Relaxed structures from a DFT study of Ni on Ru's site at the basal ⟨a⟩ edge dislocation in Ru (P63/mmc)

They can include metastable forms and reference structures, such as a clean host or a free molecule. Learned potentials proposed many of the starting structures, and made any amorphous part.

The defect in the dipole's cell (NiRu743), relaxed in PBEsol with the first 496 atoms held:
744
Lattice="41.8698 0 0 0.0729 25.5336 2.3305 0 0 9.3219" pbc="T T T"
Ru 9.901 5.577 0.554
Ru 4.471 1.298 0.74
Ru 15.733 1.311 0.733
Ru 7.262 1.406 0.698
Ru 10.095 1.443 0.69
Ru 12.938 1.419 0.696
Ru 4.173 5.471 0.749
Ru 16.022 5.474 0.738
Ru 7.103 5.578 0.681
Ru 13.245 5.621 0.669
Ru 24.102 0.865 0.804
Ru 21.319 1.009 0.784
Ru 1.676 1.15 0.764
Ru 18.534 1.159 0.763
Ru 29.698 4.915 0.788
Ru 26.981 4.971 0.786
Ru 24.264 5.072 0.781
Ru 37.849 5.077 0.781
Ru 21.541 5.201 0.775
Ru 40.57 5.202 0.775
Ru 1.43 5.335 0.768
Ru 18.815 5.339 0.767
Ru 8.628 3.496 1.405
Ru 11.547 3.532 1.365
Ru 0.19 3.17 1.537
Ru 20.036 3.173 1.536
Ru 2.963 3.311 1.514
Ru 17.249 3.324 1.504
Ru 5.788 3.47 1.456
Ru 14.428 3.473 1.461
Ru 31.063 7.032 1.546
Ru 25.691 7.139 1.548
Ru 28.376 7.061 1.546
Ru 33.751 7.065 1.547
Ru 36.436 7.144 1.549
Ru 25.809 11.398 1.529
Ru 23.187 11.537 1.545
Ru 23.345 15.846 1.531
Ru 25.554 2.906 1.566
Ru 22.799 3.031 1.552
Ru 23.013 7.254 1.551
Ru 39.115 7.257 1.551
Ru 20.35 7.39 1.56
Ru 41.782 7.389 1.557
Ru 2.553 7.53 1.575
Ru 17.712 7.539 1.58
Ru 5.15 7.698 1.622
Ru 15.136 7.723 1.636
Ru 20.576 11.691 1.563
Ru 41.578 11.687 1.561
Ru 2.316 11.837 1.58
Ru 17.971 11.848 1.583
Ru 4.92 11.984 1.602
Ru 15.368 11.998 1.605
Ru 7.533 12.089 1.621
Ru 10.146 12.115 1.636
Ru 12.755 12.094 1.623
Ru 20.738 16.004 1.55
Ru 18.112 16.15 1.561
Ru 4.835 16.262 1.568
Ru 7.493 16.35 1.574
Ru 15.468 16.273 1.569
Ru 10.153 16.38 1.577
Ru 12.812 16.356 1.575
Ru 7.663 7.888 1.708
Ru 12.62 7.874 1.74
Ru 10.159 7.818 1.769
Ru 11.422 5.6 2.842
Ru 8.68 5.588 2.918
Ru 8.665 1.425 3.028
Ru 11.523 1.447 3.008
Ru 14.332 1.374 3.049
Ru 5.598 5.536 3.048
Ru 25.491 0.802 3.143
Ru 22.711 0.936 3.125
Ru 19.927 1.083 3.104
Ru 3.072 1.224 3.084
Ru 17.135 1.235 3.081
Ru 5.876 1.366 3.051
Ru 28.34 4.937 3.118
Ru 31.057 4.91 3.119
Ru 25.622 5.018 3.114
Ru 36.492 5.023 3.114
Ru 22.904 5.135 3.109
Ru 39.209 5.138 3.109
Ru 0.062 5.268 3.103
Ru 20.179 5.269 3.102
Ru 2.804 5.402 3.094
Ru 17.424 5.408 3.087
Ru 14.637 5.551 3.055
Ru 28.409 9.181 3.082
Ru 31.069 9.156 3.08
Ru 33.728 9.185 3.083
Ru 25.753 9.265 3.088
Ru 36.386 9.271 3.089
Ru 23.11 9.389 3.096
Ru 39.031 9.393 3.096
Ru 20.483 9.535 3.108
Ru 41.662 9.532 3.106
Ru 2.405 9.682 3.123
Ru 17.877 9.694 3.126
Ru 23.251 13.691 3.074
Ru 20.646 13.848 3.094
Ru 2.259 13.991 3.11
Ru 18.035 14.002 3.112
Ru 4.883 14.128 3.126
Ru 15.413 14.139 3.127
Ru 7.516 14.218 3.138
Ru 12.781 14.225 3.141
Ru 10.149 14.255 3.145
Ru 23.505 17.998 3.076
Ru 20.871 18.149 3.099
Ru 18.208 18.285 3.106
Ru 4.784 18.389 3.108
Ru 15.529 18.399 3.109
Ru 7.47 18.469 3.11
Ru 10.157 18.503 3.111
Ru 12.845 18.476 3.11
Ru 21.185 22.365 3.122
Ru 18.419 22.509 3.104
Ru 4.67 22.621 3.091
Ru 15.664 22.633 3.09
Ru 7.418 22.709 3.08
Ru 10.166 22.745 3.076
Ru 12.916 22.717 3.08
Ru 4.992 9.849 3.151
Ru 15.295 9.866 3.158
Ru 7.577 9.971 3.202
Ru 10.145 9.992 3.228
Ru 12.716 9.982 3.209
Ru 10.095 3.496 3.707
Ru 12.965 3.523 3.729
Ru 4.374 3.387 3.818
Ru 15.847 3.402 3.819
Ru 7.219 3.535 3.766
Ru 6.004 24.78 3.836
Ru 14.339 24.794 3.835
Ru 8.776 24.852 3.818
Ru 11.563 24.857 3.816
Ru 26.929 2.857 3.902
Ru 24.178 2.965 3.89
Ru 21.42 3.101 3.875
Ru 40.679 3.101 3.876
Ru 1.574 3.241 3.858
Ru 18.645 3.248 3.851
Ru 29.719 7.038 3.877
Ru 32.407 7.041 3.877
Ru 27.032 7.095 3.877
Ru 35.094 7.098 3.878
Ru 24.351 7.192 3.88
Ru 37.776 7.198 3.88
Ru 21.679 7.32 3.885
Ru 40.451 7.322 3.884
Ru 1.236 7.458 3.894
Ru 19.028 7.463 3.896
Ru 3.858 7.61 3.922
Ru 16.419 7.627 3.931
Ru 27.124 11.348 3.852
Ru 24.496 11.463 3.868
Ru 21.881 11.614 3.884
Ru 1.012 11.762 3.901
Ru 19.273 11.769 3.903
Ru 3.618 11.914 3.922
Ru 16.671 11.926 3.925
Ru 6.225 12.043 3.942
Ru 14.065 12.057 3.946
Ru 22.046 15.927 3.871
Ru 19.427 16.079 3.886
Ru 3.511 16.205 3.895
Ru 16.792 16.215 3.895
Ru 6.163 16.311 3.901
Ru 14.141 16.321 3.902
Ru 8.823 16.374 3.906
Ru 11.482 16.376 3.906
Ru 22.414 20.2 3.89
Ru 19.677 20.339 3.882
Ru 3.369 20.455 3.876
Ru 16.955 20.466 3.876
Ru 6.086 20.557 3.871
Ru 8.803 20.618 3.868
Ru 11.521 20.618 3.868
Ru 14.239 20.567 3.871
Ru 22.684 24.381 3.895
Ru 19.899 24.53 3.872
Ru 3.228 24.663 3.855
Ru 17.116 24.674 3.852
Ru 6.408 7.809 3.983
Ru 13.884 7.835 4.021
Ru 8.841 12.116 3.961
Ru 11.449 12.112 3.962
Ru 8.9 7.882 4.086
Ru 11.399 7.853 4.086
Ru 10.269 5.571 5.209
Ru 13.051 5.58 5.301
Ru 21.319 1.009 5.445
Ru 1.677 1.151 5.426
Ru 18.533 1.158 5.423
Ru 4.471 1.296 5.399
Ru 15.732 1.314 5.398
Ru 7.263 1.408 5.362
Ru 10.099 1.441 5.35
Ru 12.938 1.415 5.354
Ru 29.699 4.918 5.45
Ru 26.981 4.971 5.446
Ru 24.264 5.072 5.442
Ru 37.85 5.078 5.442
Ru 21.542 5.2 5.436
Ru 40.57 5.203 5.437
Ru 1.424 5.335 5.429
Ru 18.805 5.34 5.428
Ru 4.2 5.466 5.408
Ru 16.055 5.485 5.403
Ru 6.974 5.611 5.356
Ru 27.08 9.217 5.416
Ru 29.738 9.161 5.411
Ru 32.398 9.161 5.412
Ru 35.058 9.222 5.416
Ru 24.429 9.324 5.422
Ru 37.711 9.328 5.423
Ru 21.794 9.461 5.431
Ru 40.349 9.462 5.431
Ru 1.101 9.605 5.444
Ru 19.177 9.613 5.447
Ru 24.552 13.614 5.393
Ru 21.949 13.77 5.415
Ru 19.341 13.926 5.434
Ru 3.57 14.062 5.449
Ru 22.193 18.076 5.422
Ru 19.542 18.219 5.433
Ru 3.444 18.335 5.437
Ru 16.87 18.346 5.438
Ru 6.126 18.435 5.439
Ru 14.188 18.442 5.44
Ru 8.813 18.493 5.441
Ru 11.502 18.498 5.441
Ru 19.799 22.439 5.442
Ru 3.295 22.563 5.428
Ru 17.041 22.574 5.428
Ru 6.044 22.671 5.416
Ru 8.793 22.734 5.408
Ru 11.54 22.739 5.406
Ru 14.29 22.681 5.415
Ru 24.102 0.865 5.465
Ru 3.703 9.761 5.466
Ru 16.585 9.782 5.469
Ru 6.28 9.925 5.505
Ru 14.003 9.938 5.516
Ru 16.725 14.076 5.45
Ru 6.198 14.183 5.463
Ru 8.833 14.246 5.474
Ru 14.098 14.19 5.466
Ru 11.465 14.251 5.474
Ru 22.573 22.291 5.466
Ru 8.864 9.995 5.552
Ru 11.425 9.997 5.553
Ru 8.654 3.524 6.037
Ru 5.778 3.46 6.131
Ru 11.563 3.492 6.06
Ru 14.411 3.491 6.104
Ru 10.173 24.868 6.145
Ru 25.555 2.905 6.227
Ru 22.8 3.03 6.213
Ru 0.189 3.17 6.199
Ru 20.034 3.174 6.195
Ru 2.968 3.313 6.171
Ru 17.253 3.323 6.17
Ru 31.063 7.032 6.207
Ru 25.691 7.139 6.209
Ru 28.375 7.061 6.207
Ru 33.75 7.065 6.208
Ru 36.436 7.144 6.209
Ru 23.013 7.254 6.212
Ru 39.115 7.258 6.212
Ru 20.35 7.39 6.219
Ru 41.782 7.389 6.219
Ru 2.556 7.528 6.234
Ru 17.717 7.541 6.242
Ru 25.809 11.4 6.19
Ru 23.187 11.538 6.206
Ru 20.576 11.691 6.224
Ru 41.578 11.687 6.222
Ru 2.316 11.837 6.241
Ru 17.971 11.849 6.244
Ru 23.345 15.846 6.192
Ru 20.739 16.005 6.21
Ru 18.112 16.15 6.222
Ru 4.835 16.262 6.229
Ru 7.493 16.349 6.235
Ru 15.468 16.273 6.23
Ru 10.152 16.38 6.238
Ru 12.812 16.356 6.235
Ru 21.04 20.27 6.215
Ru 18.316 20.404 6.209
Ru 4.727 20.509 6.204
Ru 15.597 20.52 6.204
Ru 7.445 20.594 6.2
Ru 10.162 20.626 6.198
Ru 12.879 20.6 6.2
Ru 24.083 24.305 6.236
Ru 21.291 24.456 6.213
Ru 18.507 24.604 6.193
Ru 4.617 24.726 6.174
Ru 15.727 24.736 6.174
Ru 7.388 24.823 6.159
Ru 12.949 24.831 6.153
Ru 5.148 7.696 6.282
Ru 15.139 7.734 6.302
Ru 4.92 11.984 6.263
Ru 15.369 11.998 6.266
Ru 7.533 12.088 6.28
Ru 10.145 12.115 6.297
Ru 12.755 12.094 6.286
Ru 10.139 7.82 6.431
Ru 7.669 7.877 6.381
Ru 12.633 7.89 6.387
Ru 8.727 5.606 7.514
Ru 11.46 5.591 7.553
Ru 3.073 1.223 7.745
Ru 17.135 1.237 7.741
Ru 5.872 1.363 7.715
Ru 8.673 1.441 7.674
Ru 11.529 1.432 7.689
Ru 14.325 1.382 7.705
Ru 5.578 5.539 7.727
Ru 14.614 5.551 7.693
Ru 28.409 9.181 7.743
Ru 31.068 9.156 7.74
Ru 33.728 9.184 7.744
Ru 25.753 9.266 7.749
Ru 23.251 13.691 7.735
Ru 23.509 18.001 7.739
Ru 7.418 22.709 7.742
Ru 10.167 22.744 7.737
Ru 12.915 22.716 7.74
Ru 25.493 0.8 7.807
Ru 22.712 0.935 7.785
Ru 19.926 1.083 7.765
Ru 28.34 4.937 7.779
Ru 31.057 4.91 7.78
Ru 25.622 5.018 7.775
Ru 36.492 5.023 7.775
Ru 22.904 5.135 7.77
Ru 39.209 5.138 7.77
Ru 0.06 5.268 7.764
Ru 20.178 5.269 7.763
Ru 2.807 5.401 7.752
Ru 17.427 5.41 7.752
Ru 36.386 9.271 7.75
Ru 23.109 9.389 7.757
Ru 39.031 9.393 7.757
Ru 20.483 9.535 7.768
Ru 41.662 9.532 7.768
Ru 2.405 9.682 7.783
Ru 17.878 9.694 7.788
Ru 4.992 9.846 7.812
Ru 15.296 9.871 7.82
Ru 20.646 13.849 7.755
Ru 2.259 13.991 7.771
Ru 18.035 14.002 7.772
Ru 4.883 14.127 7.786
Ru 15.413 14.14 7.789
Ru 7.516 14.219 7.8
Ru 12.781 14.225 7.801
Ru 10.149 14.255 7.806
Ru 20.871 18.149 7.758
Ru 18.207 18.285 7.767
Ru 4.785 18.389 7.769
Ru 15.53 18.399 7.77
Ru 7.469 18.47 7.771
Ru 10.158 18.503 7.772
Ru 12.845 18.476 7.771
Ru 21.182 22.366 7.782
Ru 18.419 22.508 7.765
Ru 4.671 22.622 7.751
Ru 15.664 22.633 7.752
Ru 7.572 9.978 7.861
Ru 10.147 9.992 7.889
Ru 12.711 9.979 7.872
Ru 7.233 3.523 8.403
Ru 10.09 3.501 8.373
Ru 12.978 3.547 8.415
Ru 21.419 3.101 8.536
Ru 40.678 3.101 8.538
Ru 1.576 3.241 8.517
Ru 18.647 3.249 8.515
Ru 4.365 3.387 8.488
Ru 15.836 3.402 8.469
Ru 29.719 7.039 8.538
Ru 32.407 7.04 8.538
Ru 27.032 7.094 8.539
Ru 35.094 7.1 8.539
Ru 24.351 7.193 8.541
Ru 37.776 7.197 8.541
Ru 21.679 7.32 8.545
Ru 40.451 7.322 8.545
Ru 27.124 11.346 8.514
Ru 24.496 11.464 8.529
Ru 21.881 11.613 8.545
Ru 22.045 15.927 8.533
Ru 19.428 16.078 8.547
Ru 19.678 20.338 8.543
Ru 3.37 20.455 8.537
Ru 16.956 20.466 8.537
Ru 6.086 20.557 8.532
Ru 8.803 20.615 8.529
Ru 11.521 20.622 8.529
Ru 14.238 20.566 8.532
Ru 19.899 24.531 8.533
Ru 3.229 24.663 8.515
Ru 17.116 24.675 8.513
Ru 6.003 24.781 8.498
Ru 8.778 24.85 8.479
Ru 14.338 24.793 8.495
Ru 11.565 24.858 8.479
Ru 26.929 2.857 8.563
Ru 24.178 2.964 8.551
Ru 1.237 7.458 8.554
Ru 19.03 7.463 8.559
Ru 3.858 7.607 8.583
Ru 16.42 7.631 8.595
Ru 1.012 11.762 8.562
Ru 19.273 11.769 8.564
Ru 3.618 11.912 8.583
Ru 16.671 11.928 8.587
Ru 6.224 12.047 8.604
Ru 8.841 12.112 8.62
Ru 11.449 12.118 8.625
Ru 14.064 12.053 8.607
Ru 3.511 16.204 8.556
Ru 16.792 16.216 8.557
Ru 6.163 16.312 8.562
Ru 14.141 16.32 8.564
Ru 8.823 16.373 8.567
Ru 11.483 16.377 8.567
Ru 22.405 20.2 8.551
Ru 22.684 24.38 8.554
Ru 6.411 7.811 8.66
Ru 13.888 7.837 8.66
Ru 8.905 7.877 8.739
Ru 11.405 7.865 8.753
Ru 27.08 9.218 10.076
Ru 29.738 9.159 10.072
Ru 32.398 9.162 10.073
Ru 35.058 9.221 10.077
Ru 24.429 9.323 10.083
Ru 37.71 9.328 10.084
Ru 21.794 9.461 10.093
Ru 40.349 9.461 10.092
Ru 1.102 9.605 10.105
Ru 19.177 9.613 10.107
Ru 3.701 9.763 10.126
Ru 16.581 9.779 10.133
Ru 24.551 13.611 10.053
Ru 21.949 13.771 10.076
Ru 19.341 13.926 10.095
Ru 3.57 14.063 10.11
Ru 16.725 14.075 10.112
Ru 6.198 14.181 10.124
Ru 8.833 14.248 10.134
Ru 11.465 14.249 10.136
Ru 14.098 14.192 10.126
Ru 22.192 18.076 10.081
Ru 19.542 18.219 10.095
Ru 3.444 18.335 10.098
Ru 16.87 18.346 10.099
Ru 6.126 18.434 10.101
Ru 14.188 18.444 10.101
Ru 8.813 18.495 10.102
Ru 11.502 18.497 10.102
Ru 22.571 22.291 10.124
Ru 19.8 22.439 10.104
Ru 3.295 22.563 10.089
Ru 17.041 22.575 10.089
Ru 6.044 22.671 10.077
Ru 8.793 22.735 10.068
Ru 11.541 22.739 10.069
Ru 14.289 22.68 10.076
Ru 6.283 9.923 10.167
Ru 14.004 9.938 10.177
Ru 8.863 10.001 10.21
Ru 11.424 9.991 10.218
Ru 4.617 24.724 10.837
Ru 15.725 24.739 10.833
Ru 7.392 24.823 10.816
Ru 12.953 24.833 10.817
Ru 10.167 24.869 10.807
Ru 21.041 20.27 10.877
Ru 18.316 20.404 10.87
Ru 4.728 20.509 10.865
Ru 15.597 20.52 10.865
Ru 7.445 20.593 10.861
Ru 10.162 20.626 10.859
Ru 12.88 20.6 10.861
Ru 24.082 24.303 10.898
Ru 21.292 24.456 10.874
Ru 18.506 24.604 10.854
Ru 26.878 0.748 0.822
Ru 29.652 0.68 0.841
Ru 32.438 0.683 0.84
Ru 35.212 0.747 0.822
Ru 37.985 0.864 0.804
Ru 40.765 1.006 0.785
Ru 32.416 4.92 0.789
Ru 35.134 4.978 0.786
Ru 28.515 15.56 1.447
Ru 31.081 15.55 1.426
Ru 28.441 11.313 1.516
Ru 31.074 11.283 1.512
Ru 33.706 11.317 1.518
Ru 36.338 11.404 1.53
Ru 38.963 11.539 1.545
Ru 33.653 15.576 1.461
Ru 25.928 15.669 1.499
Ru 36.238 15.677 1.499
Ru 38.823 15.846 1.531
Ru 41.432 15.998 1.549
Ru 28.303 2.822 1.577
Ru 31.051 2.792 1.581
Ru 33.8 2.82 1.577
Ru 36.546 2.909 1.567
Ru 39.298 3.031 1.553
Ru 2.191 16.139 1.56
Ru 28.597 17.647 2.932
Ru 31.101 17.723 2.882
Ru 33.591 17.699 2.945
Ru 28.469 13.444 3.033
Ru 31.082 13.427 3.02
Ru 33.69 13.452 3.037
Ru 26.088 17.809 3.02
Ru 36.094 17.811 3.025
Ru 36.597 0.796 3.144
Ru 39.374 0.934 3.124
Ru 0.286 1.078 3.106
Ru 33.775 4.941 3.117
Ru 25.854 13.541 3.052
Ru 36.302 13.549 3.053
Ru 38.908 13.69 3.074
Ru 41.516 13.843 3.094
Ru 38.678 17.993 3.078
Ru 41.311 18.143 3.099
Ru 2.106 18.274 3.105
Ru 23.963 22.217 3.147
Ru 38.245 22.214 3.146
Ru 41.024 22.359 3.122
Ru 1.917 22.498 3.104
Ru 28.268 0.707 3.165
Ru 31.044 0.666 3.173
Ru 33.829 0.708 3.16
Ru 26.801 22.048 3.214
Ru 35.411 22.052 3.209
Ru 29.642 22.047 3.257
Ru 32.552 22.009 3.295
Ru 29.759 11.287 3.843
Ru 32.389 11.292 3.843
Ru 29.802 15.542 3.764
Ru 27.222 15.602 3.803
Ru 32.366 15.559 3.76
Ru 34.946 15.614 3.807
Ru 24.639 15.758 3.849
Ru 37.528 15.761 3.849
Ru 29.679 2.798 3.911
Ru 32.426 2.8 3.91
Ru 35.173 2.861 3.903
Ru 37.921 2.966 3.891
Ru 35.023 11.353 3.854
Ru 37.651 11.468 3.868
Ru 40.271 11.613 3.883
Ru 40.124 15.922 3.872
Ru 0.875 16.07 3.886
Ru 37.041 20.049 3.911
Ru 25.157 20.053 3.914
Ru 39.775 20.196 3.888
Ru 0.651 20.329 3.882
Ru 25.483 24.225 3.92
Ru 36.737 24.223 3.919
Ru 39.535 24.377 3.894
Ru 0.449 24.523 3.874
Ni 34.184 19.948 4.002
Ru 28.161 19.959 4.018
Ru 28.274 24.125 3.964
Ru 31.114 24.092 3.968
Ru 33.946 24.115 3.958
Ru 30.901 19.955 4.117
Ru 29.832 17.683 5.232
Ru 32.329 17.67 5.23
Ru 27.343 17.702 5.301
Ru 34.819 17.742 5.3
Ru 40.765 1.006 5.445
Ru 32.417 4.916 5.45
Ru 35.133 4.975 5.447
Ru 29.776 13.427 5.355
Ru 32.383 13.428 5.353
Ru 27.159 13.481 5.372
Ru 34.998 13.493 5.373
Ru 37.605 13.619 5.395
Ru 40.211 13.768 5.415
Ru 0.952 13.917 5.433
Ru 24.806 17.913 5.389
Ru 37.374 17.917 5.392
Ru 39.987 18.071 5.422
Ru 0.771 18.21 5.433
Ru 0.537 22.43 5.443
Ru 26.878 0.746 5.483
Ru 29.653 0.681 5.501
Ru 32.441 0.68 5.501
Ru 35.212 0.748 5.483
Ru 37.986 0.864 5.464
Ru 33.989 21.993 5.542
Ru 25.369 22.137 5.498
Ru 36.836 22.133 5.5
Ru 39.639 22.289 5.463
Ru 28.24 22.018 5.587
Ru 31.111 22.039 5.609
Ru 28.509 15.554 6.111
Ru 31.084 15.552 6.087
Ru 33.652 15.571 6.106
Ru 28.302 2.822 6.237
Ru 31.052 2.79 6.242
Ru 33.8 2.822 6.24
Ru 36.547 2.909 6.228
Ru 39.299 3.031 6.214
Ru 28.441 11.313 6.177
Ru 31.074 11.283 6.172
Ru 33.706 11.317 6.178
Ru 36.338 11.404 6.191
Ru 38.962 11.54 6.206
Ru 25.929 15.674 6.161
Ru 36.231 15.692 6.16
Ru 38.82 15.847 6.193
Ru 41.432 15.998 6.21
Ru 2.191 16.139 6.222
Ru 23.793 20.13 6.231
Ru 38.41 20.127 6.229
Ru 41.156 20.262 6.215
Ru 2.009 20.394 6.209
Ru 38.139 24.299 6.236
Ru 40.928 24.451 6.214
Ru 1.839 24.594 6.195
Ru 26.579 19.988 6.261
Ru 35.625 19.982 6.268
Ru 29.69 24.089 6.31
Ru 32.55 24.106 6.292
Ru 26.881 24.166 6.269
Ru 35.332 24.158 6.271
Ru 32.498 19.943 6.419
Ru 29.752 19.941 6.472
Ru 33.575 17.65 7.596
Ru 28.608 17.664 7.58
Ru 31.073 17.717 7.556
Ru 28.468 13.444 7.695
Ru 31.079 13.424 7.681
Ru 25.854 13.541 7.713
Ru 33.689 13.45 7.693
Ru 36.302 13.548 7.712
Ru 38.908 13.691 7.735
Ru 26.089 17.818 7.685
Ru 36.084 17.818 7.699
Ru 38.671 17.998 7.739
Ru 28.262 0.707 7.822
Ru 31.049 0.668 7.834
Ru 33.824 0.703 7.826
Ru 36.597 0.803 7.804
Ru 39.376 0.935 7.786
Ru 0.285 1.078 7.767
Ru 33.774 4.939 7.779
Ru 41.515 13.843 7.755
Ru 41.312 18.142 7.759
Ru 2.106 18.275 7.767
Ru 23.967 22.215 7.814
Ru 38.243 22.214 7.81
Ru 41.025 22.36 7.781
Ru 1.917 22.498 7.766
Ru 32.573 22.044 7.922
Ru 26.783 22.067 7.856
Ru 35.409 22.051 7.867
Ru 29.666 22.008 7.954
Ru 29.801 15.546 8.421
Ru 32.364 15.543 8.428
Ru 29.758 11.289 8.503
Ru 32.389 11.29 8.505
Ru 35.022 11.355 8.515
Ru 37.651 11.469 8.528
Ru 40.271 11.612 8.544
Ru 27.22 15.601 8.464
Ru 34.942 15.61 8.469
Ru 24.642 15.761 8.508
Ru 37.525 15.763 8.508
Ru 40.123 15.923 8.533
Ru 0.874 16.07 8.547
Ru 0.647 20.329 8.543
Ru 0.448 24.523 8.535
Ru 29.677 2.798 8.571
Ru 32.425 2.8 8.573
Ru 35.174 2.861 8.565
Ru 37.922 2.966 8.552
Ru 27.961 19.915 8.647
Ru 25.193 20.064 8.579
Ru 37.015 20.06 8.574
Ru 39.788 20.194 8.551
Ru 28.276 24.121 8.621
Ru 31.115 24.095 8.63
Ru 33.951 24.12 8.627
Ru 25.482 24.229 8.585
Ru 36.737 24.226 8.581
Ru 39.538 24.378 8.555
Ru 34.066 19.959 8.664
Ru 31.31 19.959 8.776
Ru 29.828 17.671 9.887
Ru 32.329 17.676 9.894
Ru 29.776 13.42 10.015
Ru 32.385 13.43 10.019
Ru 27.159 13.485 10.034
Ru 34.997 13.492 10.035
Ru 27.34 17.703 9.983
Ru 34.824 17.717 9.972
Ru 24.804 17.91 10.047
Ru 37.373 17.915 10.042
Ru 37.606 13.616 10.054
Ru 40.211 13.768 10.076
Ru 0.952 13.917 10.094
Ru 39.989 18.072 10.083
Ru 0.771 18.209 10.094
Ru 39.639 22.288 10.124
Ru 0.538 22.43 10.104
Ru 28.23 21.994 10.221
Ru 33.98 22.01 10.25
Ru 25.379 22.137 10.171
Ru 36.844 22.135 10.158
Ru 31.102 22.041 10.265
Ru 26.603 19.988 10.946
Ru 35.631 19.978 10.924
Ru 23.79 20.128 10.888
Ru 38.411 20.126 10.889
Ru 41.156 20.263 10.876
Ru 2.008 20.394 10.87
Ru 26.888 24.158 10.934
Ru 35.344 24.159 10.936
Ru 38.139 24.302 10.897
Ru 40.929 24.451 10.875
Ru 1.838 24.594 10.855
Ru 29.681 24.109 10.952
Ru 32.534 24.089 10.971
Ru 29.721 19.949 11.082
Ru 32.47 19.947 11.128
